Relaxed structures: amorphous Hf57Al27Ti16 oxide

A learned potential made each cell by melting and quenching, and DFT then relaxed it at 0 K.

A cell of the glass, with its volume free (Al10Hf20O65Ti5), relaxed in r2SCAN+rVV10:
100
Lattice="10.4906 0 0 0 10.4906 0 0 0 10.4906" pbc="T T T"
O 6.935 1.133 0.141
Al 3.06 1.97 0.132
Al 1.107 9.492 0.051
Al 6.255 2.873 0.159
O 1.998 0.521 0.318
O 8.662 6.768 0.697
O 3.448 7.527 0.75
O 9.367 1.393 0.768
O 6.035 7.896 0.762
O 7.754 3.456 0.968
Hf 1.605 4.696 1.119
Hf 4.889 5.947 1.054
Al 4.621 9.043 1.108
O 5.33 3.882 1.288
Al 7.781 5.228 1.317
Ti 9.58 3.097 1.394
O 1.11 8.883 1.693
O 3.276 1.904 1.935
O 3.322 4.775 2.004
O 8.583 9.657 1.972
Al 2.301 0.405 2.128
Hf 7.738 0.99 2.142
O 0.805 3.224 2.158
O 1.042 6.253 2.332
O 9.177 4.847 2.376
O 6.664 6.082 2.394
O 5.931 9.74 2.369
O 3.453 9.578 2.474
Hf 7.316 8.116 2.575
O 5.986 1.787 2.817
Hf 2.497 7.61 2.815
O 4.385 6.865 2.934
O 0.832 0.69 3.004
O 8.998 2.247 3.124
Hf 4.455 3.156 3.077
Hf 10.282 9.411 3.223
O 9.121 7.7 3.447
Hf 10.102 5.87 3.844
Ti 5.605 0.276 4.035
Al 5.577 6.171 4.013
O 7.463 0.169 4.121
O 5.83 4.4 4.097
Hf 0.24 2.395 4.237
O 1.307 8.499 4.241
O 6.414 7.715 4.349
O 0.481 4.274 4.574
O 4.424 1.562 4.707
O 3.307 3.851 4.737
O 2.468 6.496 4.812
O 8.375 5.421 4.905
O 9.824 10.262 5.038
Al 7.192 4.119 5.124
O 1.794 1.507 5.273
O 7.466 2.502 5.63
O 4.874 6.233 5.756
O 5.863 9.905 5.808
O 10.442 6.856 5.869
Al 1.554 7.653 5.894
Ti 3.122 5.174 5.951
Hf 8.012 10.25 6.106
O 9.963 2.164 6.218
Hf 5.85 7.942 6.348
Hf 3.313 2.28 6.38
O 7.887 8.235 6.469
Hf 0.571 0.433 6.613
O 1.927 9.305 6.677
Hf 8.84 6.239 6.813
O 7.214 4.726 6.884
O 2.013 3.928 6.98
O 4.469 3.894 7.114
Hf 8.265 2.901 7.414
O 2.32 6.662 7.386
O 4.231 0.743 7.565
O 9.703 4.5 7.647
O 9.507 10.171 7.582
O 4.311 8.428 7.683
O 7.382 0.973 7.756
O 1.788 1.476 7.914
O 6.412 6.841 8.034
Ti 3.197 9.709 8.051
Hf 5.704 4.886 8.311
Hf 0.749 3.309 8.437
O 9.12 6.884 8.733
O 9.653 2.091 8.792
O 6.731 3.263 8.929
Hf 5.712 0.574 9.03
Ti 2.722 6.943 9.145
O 7.157 9.463 9.246
O 2.091 8.754 9.268
Hf 8.805 0.336 9.477
O 4.119 5.73 9.493
Hf 7.369 7.536 9.673
O 4.676 2.105 9.956
O 2.091 3.337 10.042
O 1.259 6.246 10.029
O 9.978 9.407 10.032
O 4.452 9.877 10.003
Al 9.964 6.156 10.084
O 6.615 5.57 10.274
O 10.178 4.39 10.422

A cell of the glass, with its volume free (Al8Hf20O64Ti6), relaxed in r2SCAN+rVV10:
98
Lattice="10.4761 0 0 0 10.4761 0 0 0 10.4761" pbc="T T T"
O 8.863 4.315 0.164
Al 8.702 0.211 0.288
Ti 5.481 6.184 0.426
O 1.503 10.338 0.44
O 6.89 10.373 0.475
Hf 6.347 1.945 0.573
Al 2.192 8.734 0.57
O 6.122 4.254 0.787
Hf 0.101 5.401 0.853
O 2.274 2.336 1.119
Hf 3.693 3.918 1.252
O 9.031 9.1 1.252
Hf 5.23 9.424 1.342
O 9.071 6.698 1.387
O 9.584 1.236 1.492
O 2.076 5.102 1.49
O 1.1 7.67 1.479
Al 7.753 4.339 1.613
O 6.159 7.6 1.647
O 3.497 8.245 1.658
O 4.995 0.987 1.754
Hf 1.025 0.942 2.086
O 7.436 2.598 2.13
O 4.44 5.742 2.167
O 9.456 4.121 2.416
Ti 10.012 8.116 2.543
Al 9.098 2.343 2.833
Hf 2.521 6.714 2.838
O 7.451 5.406 3.045
O 2.593 0.206 3.148
O 4.293 3.115 3.071
O 0.378 6.086 3.054
O 0.307 9.772 3.227
O 5.388 9.63 3.389
O 0.466 2.274 3.47
Hf 5.903 6.67 3.478
Hf 4.348 1.02 3.672
Ti 9.26 5.515 3.816
O 9.174 7.546 4.118
O 8.721 1.586 4.436
O 4.207 7.421 4.415
O 1.753 7.918 4.352
O 2.707 5.259 4.454
Ti 1.772 9.673 4.604
Ti 3.915 3.952 4.736
O 5.438 5.119 4.832
O 9.676 4.115 4.923
O 6.76 7.634 4.967
O 3.302 2.241 5.212
O 5.613 0.908 5.27
O 3.526 10.089 5.293
Hf 0.036 2.204 5.411
Hf 5.522 9.157 5.461
O 1.015 0.472 5.866
O 7.058 3.182 5.929
O 8.097 5.747 5.851
Hf 7.489 1.321 5.996
O 7.5 9.691 6.038
Al 6.65 4.807 6.109
Hf 3.431 6.465 6.106
Hf 8.581 7.839 6.135
O 3.949 4.432 6.622
Al 9.553 4.767 6.592
O 10.233 6.371 6.637
Hf 3.856 1.119 6.833
O 0.616 3.579 6.797
O 2.534 8.086 6.922
O 9.308 1.363 7.008
O 5.007 7.42 7.063
O 10.263 8.809 7.057
O 4.992 9.977 7.355
O 5.37 2.09 7.743
O 2.15 5.69 7.72
O 6.14 5.156 7.795
Hf 0.132 0.158 7.928
O 8.831 3.994 7.992
Hf 0.911 7.294 7.969
O 7.787 7.693 8.045
O 2.455 0.139 8.1
Al 1.606 4.053 8.143
O 2.851 2.777 8.303
Hf 4.712 3.815 8.437
Al 6.269 6.857 8.353
Hf 3.821 8.778 8.443
O 0.506 1.682 9.235
Ti 9.466 3.117 9.367
O 2.141 8.111 9.44
O 9.356 9.764 9.355
O 10.251 6.783 9.617
O 5.076 7.617 9.59
O 0.693 4.226 9.652
Hf 2.663 1.281 9.882
O 8.097 1.829 9.901
O 4.131 5.12 10.004
O 7.087 6.367 10.023
Hf 8.636 7.778 10.122
O 4.487 2.537 10.231
O 3.957 10.057 10.18

A cell of the glass, with its volume free (Al10Hf20O65Ti5), relaxed in r2SCAN+rVV10:
100
Lattice="10.4177 0 0 0 10.4177 0 0 0 10.4177" pbc="T T T"
O 6.357 4.978 0.018
Hf 9.983 4.188 0.132
O 1.053 2.681 0.25
O 1.656 10.152 0.314
Hf 4.558 0.441 0.547
O 5.839 2.153 0.505
Hf 2.466 5.803 0.538
Al 0.645 1.12 0.902
Ti 5.053 3.774 0.924
O 8.754 5.767 0.936
Hf 7.843 1.637 0.986
O 1.305 7.398 1.185
O 6.277 7.469 1.296
O 3.862 8.952 1.301
O 6.761 10.013 1.306
Al 2.093 8.917 1.429
O 0.822 5.031 1.62
Al 7.078 5.805 1.578
O 9.509 0.598 1.659
O 9.067 3.178 1.804
O 3.961 6.108 1.96
O 3.735 3.437 2.328
Al 4.716 7.768 2.307
O 6.111 4.582 2.422
Hf 10.067 6.535 2.372
O 9.562 8.532 2.402
O 4.454 0.946 2.461
O 1.395 1.225 2.55
Ti 7.717 8.621 2.48
O 7.175 1.858 2.951
O 7.865 6.759 3.091
O 1.636 9.267 3.098
O 5.861 8.748 3.457
Hf 10.297 10.364 3.49
Hf 2.971 1.821 3.692
Hf 8.645 3.061 3.746
Hf 4.417 4.799 3.703
Hf 5.984 0.385 3.756
O 9.501 5.025 3.846
O 8.052 9.902 3.764
O 3.806 7.675 3.889
O 0.895 6.899 4.095
Al 2.184 8.088 4.231
O 1.567 3.253 4.424
O 9.789 1.66 4.506
O 4.207 0.319 4.765
O 4.617 3.058 4.777
O 5.716 5.92 4.829
O 7.318 3.829 5.012
Hf 0.921 5.021 4.97
O 2.992 5.373 5.046
Hf 7.844 5.867 5.206
O 1.878 0.91 5.265
O 9.901 9.292 5.311
Hf 5.195 7.797 5.406
O 7.194 7.875 5.545
Al 8.113 9.444 5.628
O 6.824 0.334 5.672
O 2.18 8.703 5.859
O 10.053 4.07 6.203
O 9.393 6.662 6.171
Hf 0.664 2.208 6.261
Hf 5.788 3.354 6.483
Hf 3.282 0.119 6.585
Hf 0.408 7.96 6.559
Al 3.153 5.317 6.845
O 1.366 6.105 6.92
O 5.016 9.246 6.882
O 9.554 1.109 6.999
O 4.088 6.909 6.986
O 2.007 3.781 7.141
O 7.006 5.158 7.086
O 4.729 1.485 7.2
O 4.458 4.322 7.493
O 8.018 9.355 7.478
O 7.165 2.288 7.585
Hf 6.335 0.357 7.694
O 1.836 1.199 7.819
Al 0.305 4.831 7.808
O 0.296 8.899 8.319
Ti 8.892 2.004 8.411
O 0.009 3.104 8.446
O 2.938 9.406 8.361
Ti 4.273 8.026 8.476
O 9.325 5.441 8.811
Hf 7.342 5.764 8.879
Al 1.424 10.22 8.948
O 6.165 7.407 8.967
Ti 9.032 9.584 8.993
Hf 2.321 2.998 9.092
O 7.754 0.606 9.374
O 1.323 4.956 9.425
O 5.438 9.722 9.438
O 10.2 0.65 9.521
O 3.356 7.058 9.634
O 3.424 1.539 9.906
O 8.358 3.034 9.957
O 3.65 4.201 10.219
O 8.333 8.439 10.168
Al 6.568 8.602 10.3

A cell of the glass, with its volume free (Al10Hf20O67Ti6), relaxed in r2SCAN+rVV10:
103
Lattice="10.7043 0 0 0 10.7043 0 0 0 10.7043" pbc="T T T"
O 7.101 0.015 0.12
O 8.142 7.83 0.068
O 9.546 5.644 0.187
O 7.301 4.428 0.338
O 1.544 9.868 0.327
O 4.62 4.313 0.378
O 1.161 6.635 0.561
O 5.877 6.634 0.589
Hf 5.038 8.486 0.614
O 2.534 1.989 1.014
O 6.282 2.154 1.046
Ti 2.921 3.699 0.952
O 4.449 10.517 1.027
Hf 8.494 9.507 1.082
O 10.251 3.439 1.19
O 3.258 8.026 1.242
Hf 7.787 6.201 1.298
Hf 2.603 0.175 1.643
Al 6.003 0.471 1.612
Ti 0.16 5.301 1.576
Al 5.796 3.737 1.654
O 6.495 9.343 1.843
O 10.357 8.622 2.11
O 0.244 0.836 2.228
Ti 1.772 7.753 2.158
O 1.96 4.622 2.259
Al 10.225 2.395 2.632
O 9.157 5.397 2.647
O 4.529 3.179 2.743
O 6.668 4.894 2.736
O 8.052 7.742 2.673
O 8.634 10.435 3.078
O 0.58 6.403 3.184
O 1.799 9.442 3.161
Ti 10.581 10.052 3.219
O 8.583 2.498 3.291
O 6.133 0.734 3.367
O 3.381 0.609 3.537
O 2.836 6.942 3.524
O 0.434 3.148 3.884
O 5.081 8.299 3.863
Hf 6.797 9.106 3.868
Hf 9.471 7.185 4.003
Hf 7.898 4.265 4.162
Ti 2.174 5.239 4.155
Al 7.724 1.197 4.363
Hf 4.569 2.071 4.356
O 2.993 3.509 4.734
Al 2.468 10.327 4.765
O 0.761 0.364 4.893
O 6.685 2.713 4.889
Al 3.932 7.577 4.934
O 10.126 8.96 4.857
O 9.307 5.473 5.084
O 7.769 7.741 5.105
Hf 1.399 2.472 5.422
O 7.01 10.437 5.388
O 3.512 5.914 5.5
O 9.057 1.143 5.659
O 6.691 5.219 5.745
O 2.944 8.892 5.697
O 2.868 1.054 5.844
O 1.179 5.042 5.757
Al 10.076 10.437 5.865
O 4.878 2.342 6.492
O 5.093 7.699 6.524
O 8.456 3.542 6.796
Hf 6.939 6.982 6.767
O 0.191 2.899 6.939
Hf 6.371 3.581 6.883
Hf 10.044 4.932 6.918
Al 6.717 10.361 7.094
Hf 2.895 5.206 7.262
O 9.181 6.661 7.439
O 4.976 10.41 7.367
O 10.139 10.55 7.58
O 2.546 3.176 7.73
O 7.565 8.919 7.694
Hf 3.64 1.3 7.781
Hf 9.334 1.844 7.844
Hf 3.8 8.759 7.766
O 7.32 1.13 7.862
O 4.834 4.947 7.858
O 0.995 5.324 8.268
O 2.486 10.273 8.266
O 2.841 6.949 8.443
O 7.082 6.483 8.743
Al 1.057 3.337 8.841
O 6.676 3.554 8.886
O 9.904 3.86 8.889
Hf 8.916 8.062 8.928
O 0.299 8.101 8.954
O 0.558 1.611 9.14
Hf 0.677 10.28 9.324
O 4.636 1.669 9.399
Al 1.3 6.725 9.412
O 4.871 8.573 9.415
Hf 5.803 5.246 9.639
Hf 6.564 1.651 9.769
O 8.647 2.037 9.917
O 9.487 9.838 10.069
O 1.846 4.091 10.284
Ti 9.023 3.729 10.483
